Relaxed structures from a DFT study of cyclo[CCCHCHCH] adsorbed on Mo/Si-terminated tetragonal MoSi2(110)

They can include metastable forms and reference structures, such as a clean host or a free molecule. Learned potentials proposed many of the starting structures, and made any amorphous part.

A slab (C5H3Mo28Si56), relaxed in rev-vdW-DF2 with the first 42 atoms held:
92
Lattice="12.0174 0 0 -6.0044 10.4182 0 0 0 25" pbc="T T F"
Si 10.746 0.245 6
Mo 8.155 0.744 6
Si 5.564 1.243 6
Si 3.021 1.733 6
Mo 0.43 2.232 6
Si 9.857 2.732 6
Si 7.314 3.222 6
Mo 4.723 3.721 6
Si 2.132 4.22 6
Si -0.411 4.71 6
Mo -3.002 5.209 6
Si 6.424 5.708 6
Si 3.881 6.198 6
Mo 1.29 6.697 6
Si -1.301 7.197 6
Si -3.844 7.686 6
Mo 5.583 8.186 6
Si 2.992 8.685 6
Si 0.449 9.175 6
Mo -2.142 9.674 6
Si -4.733 10.173 6
Mo 0 0 8.274
Si 9.426 0.499 8.274
Si 6.884 0.989 8.274
Mo 4.293 1.488 8.274
Si 1.702 1.988 8.274
Si -0.841 2.477 8.274
Mo 8.585 2.977 8.274
Si 5.994 3.476 8.274
Si 3.451 3.966 8.274
Mo 0.86 4.465 8.274
Si -1.731 4.964 8.274
Si 7.744 5.454 8.274
Mo 5.153 5.953 8.274
Si 2.562 6.452 8.274
Si 0.019 6.942 8.274
Mo -2.572 7.441 8.274
Si 6.854 7.941 8.274
Si 4.312 8.431 8.274
Mo 1.721 8.93 8.274
Si -0.871 9.429 8.274
Si -3.413 9.919 8.274
Mo 8.155 0.74 10.51
Mo 0.43 2.243 10.498
Si -0.417 4.705 10.55
Mo -2.998 5.202 10.498
Mo 1.283 6.693 10.497
Mo -2.144 9.669 10.513
Si 10.741 0.257 10.565
Si 5.565 1.238 10.56
Si 3.019 1.731 10.559
Si 9.86 2.726 10.555
Si 7.309 3.217 10.56
Mo 4.728 3.741 10.553
Si 2.137 4.217 10.556
Si 6.416 5.716 10.591
Si 3.892 6.205 10.594
Si -1.293 7.192 10.551
Si -3.845 7.68 10.568
Mo 5.578 8.161 10.621
Si 2.99 8.679 10.566
Si 0.439 9.177 10.55
Si -4.727 10.181 10.565
Mo 0.015 0.085 12.683
Mo 4.298 1.483 12.701
Mo 8.578 2.975 12.695
Mo 0.862 4.465 12.684
Si 7.83 5.423 12.749
Si 2.469 6.453 12.75
Mo -2.558 7.404 12.686
Mo 1.694 8.907 12.685
Si 9.394 0.562 12.844
Si 6.887 0.965 12.816
Si 1.69 2.016 12.805
Si -0.828 2.506 12.806
Si 5.989 3.413 12.841
Si 3.437 3.901 12.838
Si -1.718 4.947 12.813
Si 0.012 6.929 12.822
Si -0.885 9.418 12.822
Si -3.36 9.964 12.85
Mo 5.138 5.879 13.015
Si 7.042 8.138 12.983
Si 4.207 8.678 12.98
C 6.152 7.326 14.429
C 4.736 7.599 14.428
C 6.34 6.034 15.036
C 4.079 6.471 15.034
H 7.294 5.547 15.243
H 3.012 6.375 15.239
C 5.066 5.511 15.394
H 4.882 4.561 15.894

A slab (C5H3Mo28Si56), relaxed in rev-vdW-DF2 with the first 42 atoms held:
92
Lattice="12.0174 0 0 -6.0044 10.4182 0 0 0 25" pbc="T T F"
Si 10.746 0.245 6
Mo 8.155 0.744 6
Si 5.564 1.243 6
Si 3.021 1.733 6
Mo 0.43 2.232 6
Si 9.857 2.732 6
Si 7.314 3.222 6
Mo 4.723 3.721 6
Si 2.132 4.22 6
Si -0.411 4.71 6
Mo -3.002 5.209 6
Si 6.424 5.708 6
Si 3.881 6.198 6
Mo 1.29 6.697 6
Si -1.301 7.197 6
Si -3.844 7.686 6
Mo 5.583 8.186 6
Si 2.992 8.685 6
Si 0.449 9.175 6
Mo -2.142 9.674 6
Si -4.733 10.173 6
Mo 0 0 8.274
Si 9.426 0.499 8.274
Si 6.884 0.989 8.274
Mo 4.293 1.488 8.274
Si 1.702 1.988 8.274
Si -0.841 2.477 8.274
Mo 8.585 2.977 8.274
Si 5.994 3.476 8.274
Si 3.451 3.966 8.274
Mo 0.86 4.465 8.274
Si -1.731 4.964 8.274
Si 7.744 5.454 8.274
Mo 5.153 5.953 8.274
Si 2.562 6.452 8.274
Si 0.019 6.942 8.274
Mo -2.572 7.441 8.274
Si 6.854 7.941 8.274
Si 4.312 8.431 8.274
Mo 1.721 8.93 8.274
Si -0.871 9.429 8.274
Si -3.413 9.919 8.274
Mo 8.162 0.754 10.507
Mo 0.433 2.234 10.521
Mo 4.725 3.728 10.499
Mo 9.012 5.202 10.499
Mo 1.287 6.697 10.522
Mo 5.576 8.176 10.507
Si 0.468 9.179 10.539
Si -4.752 10.169 10.538
Si 10.733 0.248 10.555
Si 5.566 1.255 10.585
Si 3.028 1.741 10.599
Si 9.864 2.738 10.564
Si 7.311 3.225 10.559
Si 2.13 4.219 10.565
Si -0.41 4.712 10.565
Si 6.427 5.705 10.559
Si 3.874 6.192 10.564
Si -1.308 7.189 10.6
Si -3.846 7.675 10.585
Si 3.004 8.682 10.555
Mo -2.142 9.674 10.613
Mo 8.598 3.014 12.706
Mo 0.86 4.465 12.723
Mo 5.139 5.917 12.706
Mo 1.761 8.943 12.693
Mo 5.973 10.406 12.693
Si 9.401 0.527 12.832
Si 6.963 1.009 12.815
Mo 4.314 1.495 12.778
Si -0.816 2.462 12.826
Si 5.978 3.472 12.796
Si 3.473 3.927 12.786
Si -1.754 5.004 12.786
Si 7.759 5.458 12.796
Si 2.536 6.469 12.826
Mo -2.596 7.436 12.78
Si 6.774 7.921 12.815
Si 4.337 8.403 12.832
Si -0.697 9.398 12.836
Si -3.585 9.954 12.83
Si 1.658 1.985 12.865
Si 0.061 6.946 12.865
C -2.731 9.213 14.345
C -1.566 10.129 14.345
C -3.093 9.013 15.7
C -1.251 10.395 15.698
H 5.574 0.6 16.055
H -3.928 8.409 16.056
C -2.188 9.725 16.509
H -2.21 9.755 17.599

A slab (C5H3Mo28Si56), relaxed in rev-vdW-DF2 with the first 42 atoms held:
92
Lattice="12.0174 0 0 -6.0044 10.4182 0 0 0 25" pbc="T T F"
Si 10.746 0.245 6
Mo 8.155 0.744 6
Si 5.564 1.243 6
Si 3.021 1.733 6
Mo 0.43 2.232 6
Si 9.857 2.732 6
Si 7.314 3.222 6
Mo 4.723 3.721 6
Si 2.132 4.22 6
Si -0.411 4.71 6
Mo -3.002 5.209 6
Si 6.424 5.708 6
Si 3.881 6.198 6
Mo 1.29 6.697 6
Si -1.301 7.197 6
Si -3.844 7.686 6
Mo 5.583 8.186 6
Si 2.992 8.685 6
Si 0.449 9.175 6
Mo -2.142 9.674 6
Si -4.733 10.173 6
Mo 0 0 8.274
Si 9.426 0.499 8.274
Si 6.884 0.989 8.274
Mo 4.293 1.488 8.274
Si 1.702 1.988 8.274
Si -0.841 2.477 8.274
Mo 8.585 2.977 8.274
Si 5.994 3.476 8.274
Si 3.451 3.966 8.274
Mo 0.86 4.465 8.274
Si -1.731 4.964 8.274
Si 7.744 5.454 8.274
Mo 5.153 5.953 8.274
Si 2.562 6.452 8.274
Si 0.019 6.942 8.274
Mo -2.572 7.441 8.274
Si 6.854 7.941 8.274
Si 4.312 8.431 8.274
Mo 1.721 8.93 8.274
Si -0.871 9.429 8.274
Si -3.413 9.919 8.274
Mo 8.168 0.74 10.528
Mo 0.435 2.235 10.516
Si 2.123 4.218 10.531
Mo -3.004 5.214 10.509
Si 3.877 6.214 10.55
Mo 1.285 6.694 10.492
Si -1.301 7.192 10.548
Mo 5.583 8.19 10.499
Si 0.459 9.19 10.539
Mo -2.144 9.69 10.531
Si 10.742 0.244 10.555
Si 3.03 1.727 10.596
Si 9.865 2.732 10.55
Si 7.309 3.204 10.591
Mo 4.723 3.7 10.566
Si -0.421 4.712 10.559
Si 6.429 5.707 10.572
Si -3.85 7.686 10.555
Si 2.995 8.682 10.56
Si -4.729 10.174 10.562
Si 5.574 1.254 10.677
Mo 8.619 2.981 12.688
Si 3.393 4.089 12.721
Mo 0.865 4.473 12.692
Mo 5.133 5.99 12.693
Mo -2.567 7.447 12.693
Mo 1.704 8.911 12.695
Si -0.846 9.335 12.727
Mo 6.016 10.405 12.694
Si 1.642 1.985 12.824
Si -0.812 2.463 12.829
Si -1.744 4.971 12.812
Si 2.535 6.5 12.798
Si 0.029 6.906 12.795
Si 6.822 7.952 12.81
Si 4.335 8.442 12.803
Si -3.439 9.852 12.837
Si 9.477 0.505 12.867
Si 7.809 5.486 12.852
Mo 4.208 1.454 13.012
Si 6.146 3.7 13.041
Si 7.167 0.925 13.184
C 5.927 1.331 14.525
C 5.444 2.686 14.464
C 4.108 2.694 15.005
C 4.876 0.521 15.069
H 3.493 3.571 15.207
C 3.754 1.355 15.349
H -1.077 9.874 15.293
H 2.816 1.038 15.804
